Relaxed crystal structures

W2MoO7 (Cmmm), relaxed in r2SCAN+U+rVV10:
{"group": "Cmmm", "cell": {"a": 3.701, "b": 18.043, "c": 3.797}, "sites": [["W", "4i", 0, 0.327, 0], ["Mo", "2a", 0, 0, 0], ["O", "2d", 0, 0, 0.5], ["O", "4i", 0, 0.2054, 0], ["O", "4i", 0, 0.4312, 0], ["O", "4j", 0, 0.3227, 0.5]]}

W2MoO7 (P-1), relaxed in r2SCAN+U+rVV10:
{"group": "P-1", "cell": {"a": 4.852, "b": 5.522, "c": 8.986, "alpha": 87.36, "beta": 75.71, "gamma": 88.99}, "sites": [["W", "2i", 0.1199, 0.6692, 0.6969], ["W", "2i", 0.3783, 0.8275, 0.2964], ["Mo", "1a", 0, 0, 0], ["Mo", "1e", 0.5, 0.5, 0], ["O", "2i", 0.0347, 0.5979, 0.3492], ["O", "2i", 0.1101, 0.3162, 0.0942], ["O", "2i", 0.1383, 0.1013, 0.3534], ["O", "2i", 0.295, 0.9816, 0.7808], ["O", "2i", 0.302, 0.8172, 0.0947], ["O", "2i", 0.3778, 0.7459, 0.5079], ["O", "2i", 0.4041, 0.4867, 0.7801]]}

W2MoO7 (P2/c), relaxed in r2SCAN+U+rVV10:
{"group": "P2/n", "cell": {"a": 12.339, "b": 5.19, "c": 7.302, "beta": 93.01}, "sites": [["Mo", "4g", 0.0387, 0.7492, 0.4206], ["W", "4g", 0.0528, 0.7396, 0.9153], ["W", "4g", 0.7455, 0.7643, -0.0059], ["O", "2f", 0.75, 0.8459, 0.25], ["O", "2e", 0.75, 0.6305, 0.75], ["O", "4g", 0.8191, 0.4171, 0.0783], ["O", "4g", 0.8163, 0.055, 0.581], ["O", "4g", 0.897, 0.9038, 0.9803], ["O", "4g", 0.8861, 0.5869, 0.4735], ["O", "4g", 0.9716, 0.4286, 0.8356], ["O", "4g", 0.9674, 0.0876, 0.3156]]}

W2MoO7 (P21/c), relaxed in r2SCAN+U+rVV10:
{"group": "P2_1/n", "cell": {"a": 5.628, "b": 17.637, "c": 4.718, "beta": 90.76}, "sites": [["Mo", "4e", 0.9862, 0.7501, 0.7293], ["W", "4e", 0.3041, 0.9026, 0.7123], ["W", "4e", 0.8037, 0.8995, 0.2232], ["O", "4e", 0.2669, 0.8045, 0.5282], ["O", "4e", 0.7667, 0.8048, 0.431], ["O", "4e", 1.0077, 0.8564, 0.9502], ["O", "4e", 0.5028, 0.8562, 0.0107], ["O", "4e", 0.5571, 0.9293, 0.514], ["O", "4e", 0.0624, 0.9309, 0.451], ["O", "4e", 0.2533, 0.9961, 0.8953]]}

W2MoO7 (P1), relaxed in r2SCAN+U+rVV10:
{"group": "P1", "cell": {"a": 7.832, "b": 10.401, "c": 11.209, "alpha": 110.05, "beta": 100.21, "gamma": 100.85}, "sites": [["W", "1a", 0, 0, 0], ["W", "1a", 0.0308, 0.7563, 0.3617], ["W", "1a", 0.122, 0.1291, 0.3691], ["W", "1a", 0.1675, 0.9163, 0.7398], ["W", "1a", 0.2249, 0.5101, 0.3832], ["W", "1a", 0.2613, 0.2929, 0.7521], ["W", "1a", 0.5006, 0.0049, 0.0146], ["W", "1a", 0.5367, 0.7658, 0.3786], ["W", "1a", 0.6272, 0.1385, 0.3838], ["W", "1a", 0.6693, 0.9277, 0.7543], ["W", "1a", 0.723, 0.511, 0.3818], ["W", "1a", 0.7626, 0.2965, 0.7531], ["Mo", "1a", 0.0972, 0.3748, 0.0087], ["Mo", "1a", 0.3626, 0.6798, 0.7602], ["Mo", "1a", 0.4053, 0.6156, 0.0018], ["Mo", "1a", 0.5961, 0.3742, 0.0077], ["Mo", "1a", 0.8623, 0.6836, 0.7572], ["Mo", "1a", 0.9, 0.6087, 0.9877], ["O", "1a", 0.0284, 0.3032, 0.7897], ["O", "1a", 0.0465, 0.1763, 0.0037], ["O", "1a", 0.06, 0.0547, 0.1893], ["O", "1a", 0.0855, 0.9582, 0.3851], ["O", "1a", 0.1058, 0.853, 0.5677], ["O", "1a", 0.1241, 0.7286, 0.7549], ["O", "1a", 0.1403, 0.5781, 0.0007], ["O", "1a", 0.1632, 0.4508, 0.203], ["O", "1a", 0.1759, 0.3308, 0.3759], ["O", "1a", 0.2017, 0.232, 0.5793], ["O", "1a", 0.2238, 0.1185, 0.7706], ["O", "1a", 0.243, 0.9848, 0.9564], ["O", "1a", 0.2758, 0.7253, 0.3868], ["O", "1a", 0.2901, 0.5883, 0.5625], ["O", "1a", 0.3219, 0.4928, 0.7899], ["O", "1a", 0.342, 0.393, 0.9717], ["O", "1a", 0.3746, 0.15, 0.3839], ["O", "1a", 0.4214, 0.907, 0.7815], ["O", "1a", 0.4433, 0.803, 0.9698], ["O", "1a", 0.4768, 0.7029, 0.2019], ["O", "1a", 0.4873, 0.5616, 0.3825], ["O", "1a", 0.5189, 0.3032, 0.7896], ["O", "1a", 0.5434, 0.1773, 0.0079], ["O", "1a", 0.5545, 0.0543, 0.1873], ["O", "1a", 0.5875, 0.9649, 0.3896], ["O", "1a", 0.6071, 0.8502, 0.5671], ["O", "1a", 0.6255, 0.7372, 0.7576], ["O", "1a", 0.6511, 0.578, 0.0008], ["O", "1a", 0.6652, 0.45, 0.202], ["O", "1a", 0.6761, 0.3302, 0.3754], ["O", "1a", 0.703, 0.2348, 0.5789], ["O", "1a", 0.7196, 0.111, 0.7692], ["O", "1a", 0.727, 0.9892, 0.9634], ["O", "1a", 0.7818, 0.7242, 0.3855], ["O", "1a", 0.7894, 0.5886, 0.561], ["O", "1a", 0.822, 0.4995, 0.7888], ["O", "1a", 0.8375, 0.3857, 0.9609], ["O", "1a", 0.8894, 0.1487, 0.3825], ["O", "1a", 0.928, 0.9115, 0.7841], ["O", "1a", 0.9429, 0.8009, 0.9687], ["O", "1a", 0.973, 0.6968, 0.1894], ["O", "1a", 0.987, 0.5626, 0.3815]]}

W2MoO7 (P21/c), relaxed in r2SCAN+U+rVV10:
{"group": "P2_1/c", "cell": {"a": 17.634, "b": 4.887, "c": 5.479, "beta": 86.21}, "sites": [["W", "2a", 0, 0, 0], ["W", "2d", 0.5, 0, 0.5], ["W", "4e", 0.2969, -0.001, 0.6347], ["Mo", "4e", 0.1487, 0.0018, 0.3108], ["O", "4e", 0.1015, 0.1678, 1.0046], ["O", "4e", 0.0404, 0.8037, 0.292], ["O", "4e", 0.1963, 0.844, 0.6254], ["O", "4e", 0.2581, 0.1946, 0.3246], ["O", "4e", 0.3211, 0.8053, 0.8977], ["O", "4e", 0.3936, 0.1206, 0.5459], ["O", "4e", 0.4779, 0.7922, 0.2187]]}

W2MoO7 (P1), relaxed in r2SCAN+U+rVV10:
{"group": "P1", "cell": {"a": 17.722, "b": 4.832, "c": 5.516, "alpha": 89.07, "beta": 86.59, "gamma": 90.73}, "sites": [["Mo", "1a", 0.7104, 0, 0.43], ["Mo", "1a", 0.8531, 0.005, 0.7239], ["Mo", "1a", 0.0035, 0.0078, 0.0275], ["Mo", "1a", 0.1517, 0.0076, 0.3347], ["W", "1a", 0.3012, 0.0334, 0.635], ["W", "1a", 0.6993, 0.4923, 0.9238], ["W", "1a", 0.8521, 0.5072, 0.2121], ["W", "1a", -0.0002, 0.5067, 0.5207], ["W", "1a", 0.1485, 0.5076, 0.8302], ["W", "1a", 0.3013, 0.5308, 0.1407], ["W", "1a", 0.506, -0.0063, 0.4793], ["W", "1a", 0.5007, 0.5015, -0.0145], ["O", "1a", 0.7477, 0.8066, 0.7487], ["O", "1a", 0.8989, 0.809, 0.0271], ["O", "1a", 0.0466, 0.8086, 0.3338], ["O", "1a", 0.197, 0.8244, 0.6494], ["O", "1a", 0.8182, 0.1993, 0.4097], ["O", "1a", 0.9624, 0.209, 0.7238], ["O", "1a", 0.1112, 0.2072, 1.0283], ["O", "1a", 0.258, 0.2135, 0.3325], ["O", "1a", 0.7518, 0.6765, 0.2131], ["O", "1a", 0.8991, 0.6796, 0.5103], ["O", "1a", 0.0491, 0.6834, 0.8156], ["O", "1a", 0.194, 0.6663, 0.1282], ["O", "1a", 0.8097, 0.3431, 0.9236], ["O", "1a", 0.9589, 0.3376, 0.2311], ["O", "1a", 0.1068, 0.3377, 0.539], ["O", "1a", 0.255, 0.3269, 0.8376], ["O", "1a", 0.3211, 0.8217, 0.9216], ["O", "1a", 0.3212, 0.7068, 0.4113], ["O", "1a", 0.3951, 0.1442, 0.5595], ["O", "1a", 0.3942, 0.3786, 0.0637], ["O", "1a", 0.6782, 0.2103, 0.135], ["O", "1a", 0.6816, 0.3206, 0.652], ["O", "1a", 0.599, 0.8699, 0.4765], ["O", "1a", 0.5999, 0.6447, 0.9758], ["O", "1a", 0.4713, 0.7998, 0.2336], ["O", "1a", 0.522, 0.2128, 0.7985], ["O", "1a", 0.4703, 0.7216, 0.7401], ["O", "1a", 0.5229, 0.31, 0.2982]]}

W2MoO7 (P1), relaxed in r2SCAN+U+rVV10:
{"group": "P1", "cell": {"a": 9.183, "b": 4.787, "c": 5.541, "alpha": 89.08, "beta": 88.51, "gamma": 106.4}, "sites": [["Mo", "1a", 0.422, 0.711, 0.41], ["Mo", "1a", 0.7138, 0.87, 0.7162], ["W", "1a", 0.4077, 0.1974, 0.9012], ["W", "1a", 0.7109, 0.3698, 0.2134], ["W", "1a", 0.0147, 0.0464, 0.0276], ["W", "1a", 0.0213, 0.5456, 0.532], ["O", "1a", 0.5013, 0.5648, 0.7321], ["O", "1a", 0.6399, 0.0206, 0.3961], ["O", "1a", 0.5134, 0.4407, 0.1995], ["O", "1a", 0.6282, 0.1693, 0.9131], ["O", "1a", 0.8102, 0.7414, 0.0331], ["O", "1a", 0.929, 0.1888, 0.7258], ["O", "1a", 0.8015, 0.5764, 0.5099], ["O", "1a", 0.9255, 0.2945, 0.2247], ["O", "1a", 0.0603, 0.8598, 0.3096], ["O", "1a", 0.0618, 0.7557, 0.8018], ["O", "1a", 0.2134, 0.2689, 0.9634], ["O", "1a", 0.1975, 0.4711, 0.4689], ["O", "1a", 0.3629, 0.8919, 0.1107], ["O", "1a", 0.3675, 0.0091, 0.6292]]}

W2MoO7 (P1), relaxed in r2SCAN+U+rVV10:
{"group": "P1", "cell": {"a": 26.764, "b": 4.856, "c": 5.504, "alpha": 89.26, "beta": 86.55, "gamma": 95.82}, "sites": [["Mo", "1a", 0.8077, 0.904, 0.434], ["Mo", "1a", 0.9027, 0.955, 0.7282], ["Mo", "1a", 0.0034, 0.0059, 0.0281], ["Mo", "1a", 0.1002, 0.0545, 0.3261], ["Mo", "1a", 0.2002, 0.103, 0.6282], ["Mo", "1a", 0.2973, 0.1535, 0.924], ["W", "1a", 0.397, 0.2239, 0.2258], ["W", "1a", 0.8018, 0.3909, 0.9283], ["W", "1a", 0.9026, 0.4583, 0.2182], ["W", "1a", -0.0001, 0.5012, 0.5232], ["W", "1a", 0.0995, 0.556, 0.819], ["W", "1a", 0.1974, 0.6, 0.1223], ["W", "1a", 0.2965, 0.655, 0.4232], ["W", "1a", 0.3982, 0.7221, 0.7311], ["W", "1a", 0.5328, 0.2617, 0.0671], ["W", "1a", 0.5329, 0.7677, 0.5672], ["W", "1a", 0.6708, 0.8308, 0.4916], ["W", "1a", 0.6699, 0.3432, 0.9976], ["O", "1a", 0.8323, 0.7225, 0.7528], ["O", "1a", 0.879, 0.138, 0.4129], ["O", "1a", 0.8358, 0.5948, 0.2193], ["O", "1a", 0.8739, 0.2809, 0.9269], ["O", "1a", 0.9333, 0.7726, 0.0305], ["O", "1a", 0.0308, 0.814, 0.3342], ["O", "1a", 0.1303, 0.8674, 0.6275], ["O", "1a", 0.2277, 0.9138, 0.9346], ["O", "1a", 0.9749, 0.1926, 0.7259], ["O", "1a", 0.0745, 0.2488, 0.0226], ["O", "1a", 0.1722, 0.2935, 0.3275], ["O", "1a", 0.271, 0.3426, 0.6169], ["O", "1a", 0.9328, 0.6438, 0.5169], ["O", "1a", 0.0325, 0.6953, 0.8133], ["O", "1a", 0.1306, 0.7459, 0.1139], ["O", "1a", 0.2302, 0.7952, 0.4141], ["O", "1a", 0.9729, 0.3186, 0.2311], ["O", "1a", 0.0702, 0.365, 0.5351], ["O", "1a", 0.1696, 0.414, 0.8334], ["O", "1a", 0.2679, 0.468, 0.1323], ["O", "1a", 0.3276, 0.9854, 0.2386], ["O", "1a", 0.3684, 0.3941, 0.9243], ["O", "1a", 0.3257, 0.8256, 0.7199], ["O", "1a", 0.3667, 0.5057, 0.4283], ["O", "1a", 0.4098, 0.0219, 0.5124], ["O", "1a", 0.4106, 0.9083, 0.0025], ["O", "1a", 0.4601, 0.3632, 0.15], ["O", "1a", 0.4591, 0.6066, 0.6542], ["O", "1a", 0.7865, 0.1046, 0.1403], ["O", "1a", 0.7887, 0.2147, 0.6571], ["O", "1a", 0.7331, 0.7431, 0.4836], ["O", "1a", 0.7352, 0.5141, 0.9847], ["O", "1a", 0.5119, 0.0533, 0.8205], ["O", "1a", 0.5437, 0.4725, 0.389], ["O", "1a", 0.5106, 0.9659, 0.3206], ["O", "1a", 0.5436, 0.5794, 0.8901], ["O", "1a", 0.6482, 0.6225, 0.2444], ["O", "1a", 0.682, 0.0618, 0.8048], ["O", "1a", 0.6486, 0.5525, 0.753], ["O", "1a", 0.6818, 0.1507, 0.3051], ["O", "1a", 0.5971, 0.1834, 0.0622], ["O", "1a", 0.5962, 0.926, 0.5603]]}

W2MoO7 (P1), relaxed in r2SCAN:
{"group": "P1", "cell": {"a": 8.863, "b": 4.905, "c": 5.515, "alpha": 89.68, "beta": 91.23, "gamma": 106.02}, "sites": [["Mo", "1a", 0.442, 0.722, 0.431], ["Mo", "1a", 0.7013, 0.8237, 0.6511], ["W", "1a", 0.4335, 0.175, 0.923], ["W", "1a", 0.7046, 0.3453, 0.1529], ["W", "1a", 0.0168, -0.0071, -0.0209], ["W", "1a", 0.0185, 0.4906, 0.4821], ["O", "1a", 0.5053, 0.5272, 0.7256], ["O", "1a", 0.6461, 0.0155, 0.3579], ["O", "1a", 0.5106, 0.4435, 0.2175], ["O", "1a", 0.6428, 0.1014, 0.8637], ["O", "1a", 0.795, 0.6923, -0.03], ["O", "1a", 0.926, 0.1414, 0.6689], ["O", "1a", 0.7948, 0.5572, 0.4587], ["O", "1a", 0.9253, 0.2516, 0.1664], ["O", "1a", 0.0556, 0.8046, 0.2523], ["O", "1a", 0.0532, 0.7177, 0.7536], ["O", "1a", 0.2131, 0.215, 0.949], ["O", "1a", 0.2135, 0.4656, 0.4563], ["O", "1a", 0.3778, 0.8724, 0.1247], ["O", "1a", 0.3747, -0.0238, 0.6251]]}

W2MoO7 (P-1), relaxed in r2SCAN+U+rVV10:
{"group": "P-1", "cell": {"a": 17.728, "b": 4.777, "c": 5.539, "alpha": 89.23, "beta": 88.25, "gamma": 91.48}, "sites": [["Mo", "2i", 0.7798, 0.9812, 0.5443], ["Mo", "2i", 0.9241, -0.0059, 0.8448], ["W", "2i", 0.776, 0.4671, 0.0378], ["W", "2i", 0.9257, 0.5024, 0.3453], ["W", "2i", 0.5798, 0.007, 0.6529], ["W", "2i", 0.5772, 0.5169, 0.1531], ["O", "2i", 0.8175, 0.7947, 0.8647], ["O", "2i", 0.8864, 0.1844, 0.5265], ["O", "2i", 0.8237, 0.6636, 0.3345], ["O", "2i", 0.8798, 0.3314, 0.0443], ["O", "2i", 0.9685, 0.8021, 0.1523], ["O", "2i", 0.9697, 0.6688, 0.6405], ["O", "2i", 0.7471, 0.1888, 0.2468], ["O", "2i", 0.7511, 0.3043, 0.7661], ["O", "2i", 0.667, 0.8481, 0.6043], ["O", "2i", 0.6728, 0.6369, 0.0944], ["O", "2i", 0.5975, 0.3077, 0.4405], ["O", "2i", 0.5959, 0.1943, 0.9299], ["O", "2i", 0.5293, 0.6856, 0.8451], ["O", "2i", 0.5326, 0.818, 0.3548]]}

W2MoO7 (P21), relaxed in r2SCAN+U+rVV10:
{"group": "P2_1", "cell": {"a": 5.495, "b": 4.879, "c": 17.534, "beta": 86.3}, "sites": [["W", "2a", 0.119, 0.0077, 0.2021], ["W", "2a", 0.2436, -0.0638, 0.9978], ["W", "2a", 0.2497, 0.4967, 0.5], ["W", "2a", 0.3809, 1, 0.7978], ["Mo", "2a", 0.0606, 0.9995, 0.6498], ["Mo", "2a", 0.4395, 0.9942, 0.3506], ["O", "2a", 0.0368, 0.2716, 0.0247], ["O", "2a", -0.0715, 0.6939, 0.2406], ["O", "2a", 0.0424, 0.8011, 0.5405], ["O", "2a", 0.1457, 0.6868, 0.8239], ["O", "2a", 0.1237, 0.1516, 0.3037], ["O", "2a", 0.2542, 0.3296, 0.6023], ["O", "2a", 0.2059, 0.8585, 0.1035], ["O", "2a", 0.2942, 0.1091, 0.8983], ["O", "2a", 0.2453, 0.6639, 0.3978], ["O", "2a", 0.3745, 0.8387, 0.6984], ["O", "2a", 0.349, 0.2978, 0.177], ["O", "2a", 0.4579, 0.193, 0.4597], ["O", "2a", 0.4626, 0.6717, 0.9759], ["O", "2a", 0.5763, 0.3037, 0.7586]]}

W2MoO7 (P21), relaxed in r2SCAN:
{"group": "P2_1", "cell": {"a": 5.437, "b": 4.932, "c": 17.219, "beta": 90.98}, "sites": [["W", "2a", 0.232, -0.0006, 0.2003], ["W", "2a", 0.249, 0.0061, 0.985], ["W", "2a", 0.2527, 0.5, 0.5113], ["W", "2a", 0.2636, 0.9864, 0.774], ["Mo", "2a", 0.0034, 0.9837, 0.6523], ["Mo", "2a", 0.4932, 0.9849, 0.3682], ["O", "2a", 0.0195, 0.27, 0.0235], ["O", "2a", 0.0468, 0.703, 0.2491], ["O", "2a", 0.0392, 0.8027, 0.542], ["O", "2a", 0.0536, 0.6982, 0.8112], ["O", "2a", 0.1983, 0.1764, 0.3183], ["O", "2a", 0.1946, 0.2847, 0.6062], ["O", "2a", 0.2472, 0.8759, 0.1046], ["O", "2a", 0.2489, 0.1181, 0.8857], ["O", "2a", 0.285, 0.6781, 0.4045], ["O", "2a", 0.3131, 0.7857, 0.677], ["O", "2a", 0.448, 0.2807, 0.191], ["O", "2a", 0.4424, 0.2043, 0.4659], ["O", "2a", 0.4881, 0.7368, 0.9771], ["O", "2a", 0.4811, 0.2956, 0.7425]]}
